Relaxed structures: Fm-3m TaN(100) on C2/m CuAl(001)

8 cells of TaN(100) on 3 of CuAl(001), with [010] along [1-30]; the film is strained by −1.8% and −3.9% in the plane and +1.7% along its normal. The learned potential PET-MAD placed the film on the substrate, for up to three pairs of terminations. DFT then relaxed up to 6 Å on each side of the interface, with the rest of the substrate held and the rest of the film rigid, and the same atoms of each slab alone.

The interface (45 Al, 45 Cu, 48 N and 48 Ta atoms), relaxed in r2SCAN+rVV10:
186
Lattice="6.0933 5.966 0 -6.0933 5.966 0 0 0 43.2" pbc="T T F"
Cu -0.001 2.421 6.877
Cu -2.035 4.031 6.925
Cu 2.027 4.031 6.925
Cu -2.032 8.387 6.877
Cu 2.03 8.387 6.877
Cu -0.004 9.997 6.925
Al -0.003 0.181 8.003
Al -2.034 6.147 8.003
Al 2.028 6.147 8.003
Al -2.033 2.011 8.075
Al 2.029 2.011 8.075
Al -0.002 7.977 8.075
Al -4.068 4.26 8.413
Al -0.006 4.26 8.413
Al 4.056 4.26 8.413
Cu -0.002 1.959 9.741
Cu -4.064 6.312 9.743
Cu -0.002 6.312 9.743
Cu 4.061 6.312 9.743
Cu -2.034 7.925 9.741
Cu 2.029 7.925 9.741
Al -2.032 2.704 11.017
Al 2.03 2.704 11.017
Cu -4.065 4.131 11.006
Cu -0.003 4.131 11.006
Cu 4.059 4.131 11.006
Al -2.031 5.558 10.964
Al 2.031 5.558 10.964
Al -0.001 8.67 11.017
Al 0 11.524 10.964
Cu 0 1.987 12.338
Cu -4.062 6.315 12.271
Cu 0 6.315 12.271
Cu 4.062 6.315 12.271
Cu -2.031 7.953 12.338
Cu 2.031 7.953 12.338
Al -4.062 4.069 13.582
Al 0 4.069 13.582
Al 4.062 4.069 13.582
Al 0 0.113 13.798
Al -2.031 6.079 13.798
Al 2.031 6.079 13.798
Al -2.031 2.123 14.013
Al 2.031 2.123 14.013
Al 0 8.088 14.013
Cu -2.031 4.204 15.257
Cu 2.031 4.204 15.257
Cu -4.062 5.842 15.325
Cu 0 5.842 15.325
Cu 4.062 5.842 15.325
Cu 0 10.17 15.257
Al 0 0.62 16.629
Cu -2.031 2.064 16.603
Cu 2.031 2.064 16.603
Al 0 3.508 16.577
Al -2.031 6.586 16.629
Al 2.031 6.586 16.629
Cu 0 8.03 16.603
Al -2.031 9.474 16.577
Al 2.031 9.474 16.577
Cu -2.031 4.267 17.902
Cu 2.031 4.253 17.865
Cu -4.062 5.894 17.947
Cu 0.002 5.873 17.946
Cu 4.06 5.873 17.946
Cu 0 10.233 17.903
Al -2.042 2.002 19.18
Al 2.032 2.045 19.18
Al 0.011 7.968 19.179
Al -4.062 4.002 19.416
Al 0.02 4.032 19.468
Al 4.042 4.034 19.469
Al 0.026 0.047 19.7
Al -2.057 6.012 19.7
Al 2.03 5.991 19.66
Cu -0.098 2.139 20.895
Cu -2.04 3.765 20.935
Cu -1.934 8.105 20.895
Cu 2.031 8.08 20.885
Cu 0.009 9.731 20.934
Cu 2.031 3.714 21.076
Al -4.062 7.381 21.921
Cu 2.031 5.843 22.145
Al -4.062 4.447 22.197
Al -0.076 4.423 22.339
Al 4.138 4.424 22.338
Cu -1.977 5.989 22.251
Cu 6.039 5.989 22.251
Al 0.101 7.469 22.328
Al 3.961 7.468 22.327
Ta 2.031 3.416 24.098
N 0.426 7.905 24.157
N 3.639 7.904 24.154
Ta -4.062 6.33 24.292
Ta 2.031 6.395 24.809
N 0.656 1.95 24.935
Ta -1.051 6.375 24.898
Ta 5.114 6.375 24.899
N -2.686 7.917 24.934
N 0.575 4.785 24.96
N 3.488 4.786 24.96
N -2.639 4.912 25.047
Ta 2.032 9.261 25.004
N 0.608 10.877 25.048
Ta -1.068 3.312 25.058
Ta -0.962 9.277 25.059
Ta 0.436 1.966 27.066
Ta -2.417 5.082 27.107
Ta 0.542 5.136 27.06
Ta 3.521 5.136 27.06
Ta -2.466 7.932 27.067
Ta 0.388 11.048 27.108
Ta 0.544 7.96 27.159
Ta 3.519 7.961 27.159
N -0.964 3.545 27.423
N -1.066 9.511 27.422
N 2.032 3.521 27.455
N -4.062 6.499 27.489
N 2.032 9.549 27.452
N -0.987 6.54 27.768
N 2.032 6.527 27.76
N 5.05 6.54 27.768
N 0.513 2.056 29.44
N -2.543 8.022 29.439
N 0.51 8.057 29.428
N 3.553 8.056 29.428
N -2.53 5.028 29.481
N 0.513 5.024 29.48
N 3.55 5.023 29.479
N 0.5 10.994 29.482
Ta 2.032 3.533 29.788
Ta -4.061 6.532 29.813
Ta -0.999 6.54 29.843
Ta 2.033 6.538 29.844
Ta 5.061 6.54 29.843
Ta 2.033 9.516 29.829
Ta -0.998 3.534 29.851
Ta -1.032 9.5 29.852
Ta 0.508 2.067 31.817
Ta -2.539 5.05 31.817
Ta 0.508 5.05 31.817
Ta 3.554 5.05 31.817
Ta -2.539 8.033 31.817
Ta 0.508 8.033 31.817
Ta 3.554 8.033 31.817
Ta 0.508 11.016 31.817
N -1.016 3.56 32.122
N 2.031 3.56 32.122
N -4.062 6.543 32.122
N -1.016 6.543 32.122
N 2.031 6.543 32.122
N 5.077 6.543 32.122
N -1.016 9.526 32.122
N 2.031 9.526 32.122
N 0.521 2.069 34.094
N -2.526 5.052 34.094
N 0.521 5.052 34.094
N 3.568 5.052 34.094
N -2.526 8.035 34.094
N 0.521 8.035 34.094
N 3.568 8.035 34.094
N 0.521 11.018 34.094
Ta -1.003 3.559 34.373
Ta 2.044 3.559 34.373
Ta -4.05 6.542 34.373
Ta -1.003 6.542 34.373
Ta 2.044 6.542 34.373
Ta 5.09 6.542 34.373
Ta -1.003 9.525 34.373
Ta 2.044 9.525 34.373
Ta 0.51 2.059 36.316
Ta -2.537 5.042 36.316
Ta 0.51 5.042 36.316
Ta 3.556 5.042 36.316
Ta -2.537 8.025 36.316
Ta 0.51 8.025 36.316
Ta 3.556 8.025 36.316
Ta 0.51 11.008 36.316
N -1.013 3.553 36.698
N 2.034 3.553 36.698
N -4.06 6.536 36.698
N -1.013 6.536 36.698
N 2.034 6.536 36.698
N 5.08 6.536 36.698
N -1.013 9.519 36.698
N 2.034 9.519 36.698

The strained slab of Fm-3m TaN(100) alone (48 N and 48 Ta atoms), relaxed in r2SCAN+rVV10:
96
Lattice="6.0933 5.966 0 -6.0933 5.966 0 0 0 25.6" pbc="T T F"
N 0.517 1.801 6.836
N -2.529 4.784 6.836
N 0.518 4.783 6.836
N 3.564 4.784 6.836
N -2.529 7.766 6.837
N 0.517 7.767 6.836
N 3.565 7.766 6.836
N 0.518 10.749 6.836
Ta -1.005 3.292 7.313
Ta 2.041 3.291 7.312
Ta -4.052 6.275 7.312
Ta -1.006 6.274 7.313
Ta 2.041 6.275 7.313
Ta 5.087 6.274 7.313
Ta -1.005 9.258 7.313
Ta 2.041 9.257 7.312
Ta 0.518 1.803 9.206
Ta -2.529 4.786 9.206
Ta 0.518 4.783 9.206
Ta 3.564 4.786 9.206
Ta -2.53 7.767 9.206
Ta 0.518 7.769 9.206
Ta 3.564 7.767 9.206
Ta 0.518 10.749 9.206
N -1.007 3.294 9.533
N 2.042 3.293 9.534
N -4.053 6.277 9.534
N -1.005 6.276 9.533
N 2.04 6.277 9.534
N 5.089 6.276 9.533
N -1.007 9.259 9.533
N 2.042 9.259 9.534
N 0.518 1.802 11.464
N -2.529 4.785 11.464
N 0.519 4.783 11.464
N 3.564 4.785 11.464
N -2.528 7.766 11.464
N 0.518 7.768 11.464
N 3.565 7.766 11.464
N 0.519 10.749 11.464
Ta -1.005 3.292 11.856
Ta 2.042 3.294 11.856
Ta -4.051 6.274 11.856
Ta -1.005 6.277 11.856
Ta 2.042 6.274 11.856
Ta 5.089 6.277 11.856
Ta -1.005 9.257 11.856
Ta 2.042 9.26 11.856
Ta 0.515 1.801 13.784
Ta -2.532 4.784 13.784
Ta 0.515 4.784 13.784
Ta 3.561 4.784 13.784
Ta -2.532 7.767 13.784
Ta 0.515 7.767 13.784
Ta 3.561 7.767 13.784
Ta 0.515 10.75 13.784
N -1.009 3.294 14.089
N 2.038 3.294 14.089
N -4.055 6.277 14.089
N -1.009 6.277 14.089
N 2.038 6.277 14.089
N 5.085 6.277 14.089
N -1.009 9.26 14.089
N 2.038 9.26 14.089
N 0.528 1.804 16.062
N -2.518 4.787 16.062
N 0.528 4.787 16.062
N 3.575 4.787 16.062
N -2.518 7.77 16.062
N 0.528 7.77 16.062
N 3.575 7.77 16.062
N 0.528 10.753 16.062
Ta -0.996 3.293 16.34
Ta 2.051 3.293 16.34
Ta -4.042 6.277 16.34
Ta -0.996 6.277 16.34
Ta 2.051 6.277 16.34
Ta 5.097 6.277 16.34
Ta -0.996 9.259 16.34
Ta 2.051 9.259 16.34
Ta 0.517 1.793 18.283
Ta -2.53 4.776 18.283
Ta 0.517 4.776 18.283
Ta 3.563 4.776 18.283
Ta -2.53 7.759 18.283
Ta 0.517 7.759 18.283
Ta 3.563 7.759 18.283
Ta 0.517 10.742 18.283
N -1.006 3.287 18.665
N 2.041 3.287 18.665
N -4.053 6.27 18.665
N -1.006 6.27 18.665
N 2.041 6.27 18.665
N 5.087 6.27 18.665
N -1.006 9.253 18.665
N 2.041 9.253 18.665

The interface (45 Al, 45 Cu, 48 N and 48 Ta atoms), relaxed in r2SCAN+rVV10:
186
Lattice="6.0933 5.966 0 -6.0933 5.966 0 0 0 43.2" pbc="T T F"
Cu -0.007 0.29 7.083
Cu -2.038 6.256 7.083
Cu 2.024 6.256 7.083
Al -4.069 7.652 7.077
Al -0.007 7.652 7.077
Al 4.055 7.652 7.077
Al -4.068 4.882 7.223
Al -0.006 4.882 7.223
Al 4.056 4.882 7.223
Cu -0.005 2.494 8.228
Cu -2.036 8.46 8.228
Cu 2.026 8.46 8.228
Cu -2.036 4.038 8.274
Cu 2.026 4.038 8.274
Cu -0.005 10.004 8.274
Al 0 0.186 9.57
Al -2.031 6.152 9.57
Al 2.031 6.152 9.57
Al -2.032 2.207 9.815
Al 2.03 2.207 9.815
Al -0.001 8.173 9.815
Al -4.066 4.18 10.061
Al -0.004 4.18 10.061
Al 4.058 4.18 10.061
Cu -0.001 1.933 11.309
Cu -4.064 6.29 11.276
Cu -0.002 6.29 11.276
Cu 4.061 6.29 11.276
Cu -2.033 7.899 11.309
Cu 2.03 7.899 11.309
Al -2.031 2.684 12.617
Al 2.031 2.684 12.617
Cu -4.062 4.128 12.591
Cu 0 4.128 12.591
Cu 4.062 4.128 12.591
Al -2.031 5.571 12.565
Al 2.031 5.571 12.565
Al 0 8.65 12.617
Al 0 11.537 12.565
Cu 0 1.987 13.936
Cu -4.062 6.315 13.869
Cu 0 6.315 13.869
Cu 4.062 6.315 13.869
Cu -2.031 7.953 13.936
Cu 2.031 7.953 13.936
Al -4.062 4.069 15.18
Al 0 4.069 15.18
Al 4.062 4.069 15.18
Al 0 0.113 15.396
Al -2.031 6.079 15.396
Al 2.031 6.079 15.396
Al -2.031 2.123 15.611
Al 2.031 2.123 15.611
Al 0 8.088 15.611
Cu -2.031 4.204 16.855
Cu 2.031 4.204 16.855
Cu -4.062 5.842 16.923
Cu 0 5.842 16.923
Cu 4.062 5.842 16.923
Cu 0 10.17 16.855
Al -0.004 0.613 18.232
Cu -2.033 2.068 18.205
Cu 2.029 2.068 18.215
Al -0.006 3.532 18.227
Al -2.032 6.563 18.242
Al 2.033 6.579 18.232
Cu 0 8.034 18.215
Al -2.032 9.479 18.199
Al 2.034 9.499 18.227
Cu 2.025 4.243 19.484
Cu -4.077 5.88 19.528
Cu 0.011 5.88 19.528
Cu 4.06 5.854 19.485
Cu 0.003 10.21 19.483
Cu -2.033 4.212 19.558
Al 4.058 7.893 20.822
Al 1.991 1.996 20.881
Al 0.032 7.964 20.881
Al 4.059 4.105 21.107
Al -0.011 0.05 21.248
Al -4.149 4.146 21.197
Al 0.079 4.144 21.196
Al -2.034 6.029 21.208
Al 2.033 6.016 21.247
Cu -2.035 3.836 22.245
Cu -2.035 8.066 22.293
Cu -0.043 2.129 22.486
Cu 2.063 8.095 22.485
Cu 2.071 3.82 22.589
Cu -0.05 9.787 22.59
Ta -2.042 5.864 24.022
N -0.51 1.41 24.375
N 2.518 7.375 24.37
N 2.545 4.368 24.56
N -0.537 10.333 24.563
Ta -2.043 2.91 24.658
Ta -2.043 8.801 24.722
N -3.53 4.496 24.838
N -0.555 4.496 24.84
N -3.522 7.231 24.794
N -0.563 7.231 24.796
Ta -5.173 5.892 24.936
Ta 1.088 5.892 24.939
Ta 0.999 2.868 24.987
Ta 4.049 5.903 24.978
Ta 1.011 8.832 24.987
Ta -0.568 1.401 26.939
Ta -3.473 4.256 26.946
Ta -0.616 4.256 26.946
Ta 2.58 4.301 26.939
Ta 2.572 7.367 26.943
Ta -0.575 10.267 26.938
Ta -3.498 7.412 26.956
Ta -0.592 7.412 26.957
N -5.046 5.83 27.128
N 0.957 5.83 27.13
N 1.001 2.864 27.315
N -2.045 5.842 27.311
N 4.049 5.833 27.312
N 1.003 8.831 27.315
N -2.045 8.856 27.549
N -2.044 2.802 27.556
N -0.498 1.337 29.201
N 2.505 4.369 29.219
N 2.502 7.304 29.202
N -0.501 10.334 29.218
N -3.572 4.351 29.276
N -0.518 4.351 29.275
N -3.574 7.322 29.268
N -0.516 7.322 29.268
Ta -2.044 2.827 29.641
Ta 1.001 2.854 29.618
Ta -2.044 5.839 29.592
Ta 4.049 5.839 29.626
Ta -2.045 8.843 29.641
Ta 1.002 8.82 29.618
Ta -5.089 5.838 29.657
Ta 0.999 5.838 29.656
Ta -0.522 1.358 31.593
Ta -3.569 4.341 31.593
Ta -0.522 4.341 31.593
Ta 2.524 4.341 31.593
Ta -3.569 7.324 31.593
Ta -0.522 7.324 31.593
Ta 2.524 7.324 31.593
Ta -0.522 10.307 31.593
N -2.046 2.851 31.898
N 1.001 2.851 31.898
N -5.092 5.834 31.898
N -2.046 5.834 31.898
N 1.001 5.834 31.898
N 4.048 5.834 31.898
N -2.046 8.817 31.898
N 1.001 8.817 31.898
N -0.509 1.361 33.871
N -3.555 4.344 33.871
N -0.509 4.344 33.871
N 2.538 4.344 33.871
N -3.556 7.327 33.871
N -0.509 7.327 33.871
N 2.538 7.327 33.871
N -0.509 10.31 33.871
Ta -2.033 2.851 34.149
Ta 1.014 2.851 34.149
Ta -5.08 5.834 34.149
Ta -2.033 5.834 34.149
Ta 1.014 5.834 34.149
Ta 4.06 5.834 34.149
Ta -2.033 8.817 34.149
Ta 1.014 8.817 34.149
Ta -0.52 1.35 36.093
Ta -3.567 4.333 36.093
Ta -0.52 4.333 36.093
Ta 2.526 4.333 36.093
Ta -3.567 7.316 36.093
Ta -0.52 7.316 36.093
Ta 2.526 7.316 36.093
Ta -0.52 10.299 36.093
N -2.043 2.844 36.475
N 1.004 2.844 36.475
N -5.09 5.827 36.475
N -2.043 5.827 36.475
N 1.004 5.827 36.475
N 4.05 5.827 36.475
N -2.043 8.81 36.475
N 1.004 8.81 36.475

The interface (45 Al, 45 Cu, 48 N and 48 Ta atoms), relaxed in r2SCAN+rVV10:
186
Lattice="6.0933 5.966 0 -6.0933 5.966 0 0 0 43.2" pbc="T T F"
Al -0.003 0.045 7.061
Al -2.037 2.29 7.071
Al 2.025 2.29 7.071
Al -2.034 6.011 7.061
Al 2.028 6.011 7.061
Al -0.006 8.256 7.071
Al -4.069 4.137 7.426
Al -0.007 4.137 7.426
Al 4.056 4.137 7.426
Cu -4.064 6.32 8.626
Cu -0.002 6.32 8.626
Cu 4.061 6.32 8.626
Cu -0.003 1.963 8.662
Cu -2.034 7.929 8.662
Cu 2.028 7.929 8.662
Al -2.033 5.584 9.936
Al 2.029 5.584 9.936
Al -0.002 11.55 9.936
Al -2.033 2.708 9.972
Al 2.029 2.708 9.972
Cu -4.066 4.15 10.002
Cu -0.004 4.15 10.002
Cu 4.058 4.15 10.002
Al -0.002 8.674 9.972
Cu -0.002 1.979 11.285
Cu -4.064 6.332 11.262
Cu -0.002 6.332 11.262
Cu 4.06 6.332 11.262
Cu -2.033 7.945 11.285
Cu 2.029 7.945 11.285
Al -4.062 4.069 12.533
Al 0 4.069 12.533
Al 4.062 4.069 12.533
Al 0 0.113 12.748
Al -2.031 6.079 12.748
Al 2.031 6.079 12.748
Al -2.031 2.123 12.963
Al 2.031 2.123 12.963
Al 0 8.088 12.963
Cu -2.031 4.204 14.207
Cu 2.031 4.204 14.207
Cu 0 10.17 14.207
Cu -4.062 5.842 14.275
Cu 0 5.842 14.275
Cu 4.062 5.842 14.275
Al 0 3.508 15.527
Al -2.031 9.474 15.527
Al 2.031 9.474 15.527
Al 0 0.62 15.579
Cu -2.031 2.064 15.553
Cu 2.031 2.064 15.553
Al -2.031 6.586 15.579
Al 2.031 6.586 15.579
Cu 0 8.03 15.553
Cu -2.031 4.252 16.831
Cu 2.031 4.252 16.831
Cu 0 10.218 16.831
Cu -4.062 5.889 16.898
Cu 0 5.889 16.898
Cu 4.062 5.889 16.898
Al -2.032 1.999 18.145
Al 2.029 2.006 18.166
Al 0.001 7.973 18.166
Al -4.099 4.031 18.394
Al 0.036 4.031 18.394
Al 4.062 4.022 18.377
Al -0.018 0.054 18.608
Al -2.031 6.025 18.571
Al 2.048 6.02 18.608
Cu -2.032 3.841 19.773
Cu -2.032 8.067 19.78
Cu -0.021 2.152 19.88
Cu 2.055 3.769 19.933
Cu 2.05 8.118 19.88
Cu -0.026 9.735 19.933
Al 4.061 4.576 21.236
Cu -6.078 5.954 21.178
Cu 2.013 5.954 21.178
Al 4.061 7.346 21.186
Al -4.104 4.523 21.32
Al 0.039 4.523 21.32
Cu -2.032 5.954 21.271
Al -4.097 7.404 21.289
Al 0.033 7.404 21.289
Cu -2.033 3.654 22.174
Cu -2.033 8.24 22.188
Cu -0.021 2.205 22.458
Cu 2.058 3.747 22.503
Cu 2.049 8.171 22.458
Cu -0.03 9.713 22.503
Ta -2.034 5.904 23.878
N -0.513 1.431 24.415
N 2.538 7.397 24.415
N 2.541 4.417 24.464
N -0.516 10.383 24.464
Ta -2.034 2.951 24.618
N -3.49 4.55 24.738
N -0.578 4.55 24.739
N -3.492 7.269 24.73
N -0.576 7.268 24.73
Ta -2.034 8.847 24.661
Ta 1.005 2.927 24.887
Ta -5.138 5.921 24.858
Ta 1.071 5.921 24.859
Ta 4.059 5.914 24.904
Ta 1.021 8.893 24.887
Ta -0.56 1.471 26.84
Ta 2.582 4.357 26.839
Ta 2.584 7.437 26.84
Ta -0.558 10.323 26.839
Ta -3.489 4.324 26.866
Ta -0.58 4.323 26.866
Ta -3.487 7.464 26.873
Ta -0.582 7.464 26.873
N -5.043 5.895 27.044
N 0.974 5.895 27.045
N 1.013 2.913 27.25
N -2.035 5.897 27.221
N 4.059 5.894 27.194
N 1.012 8.879 27.25
N -2.035 2.877 27.439
N -2.035 8.916 27.435
N -0.493 1.398 29.117
N 2.519 4.428 29.12
N 2.518 7.364 29.117
N -0.495 10.394 29.12
N -3.562 4.413 29.18
N -0.507 4.414 29.18
N -3.563 7.38 29.181
N -0.506 7.379 29.18
Ta -2.034 2.889 29.546
Ta 1.013 2.914 29.519
Ta -2.035 5.898 29.502
Ta 4.059 5.897 29.535
Ta -2.034 8.902 29.546
Ta 1.011 8.88 29.519
Ta -5.083 5.897 29.566
Ta 1.014 5.897 29.566
Ta -0.512 1.42 31.497
Ta -3.559 4.403 31.497
Ta -0.512 4.403 31.497
Ta 2.534 4.403 31.497
Ta -3.559 7.386 31.497
Ta -0.512 7.386 31.497
Ta 2.534 7.386 31.497
Ta -0.512 10.369 31.497
N -2.036 2.913 31.802
N 1.011 2.913 31.802
N -5.082 5.896 31.802
N -2.036 5.896 31.802
N 1.011 5.896 31.802
N 4.058 5.896 31.802
N -2.036 8.879 31.802
N 1.011 8.879 31.802
N -0.499 1.423 33.775
N -3.545 4.406 33.775
N -0.499 4.406 33.775
N 2.548 4.406 33.775
N -3.545 7.389 33.775
N -0.499 7.389 33.775
N 2.548 7.389 33.775
N -0.499 10.372 33.775
Ta -2.023 2.913 34.053
Ta 1.024 2.913 34.053
Ta -5.069 5.895 34.053
Ta -2.023 5.895 34.053
Ta 1.024 5.895 34.053
Ta 4.07 5.895 34.053
Ta -2.023 8.878 34.053
Ta 1.024 8.878 34.053
Ta -0.51 1.412 35.997
Ta -3.557 4.395 35.997
Ta -0.51 4.395 35.997
Ta 2.536 4.395 35.997
Ta -3.557 7.378 35.997
Ta -0.51 7.378 35.997
Ta 2.536 7.378 35.997
Ta -0.51 10.361 35.997
N -2.033 2.906 36.379
N 1.014 2.906 36.379
N -5.08 5.889 36.379
N -2.033 5.889 36.379
N 1.014 5.889 36.379
N 4.06 5.889 36.379
N -2.033 8.872 36.379
N 1.014 8.872 36.379
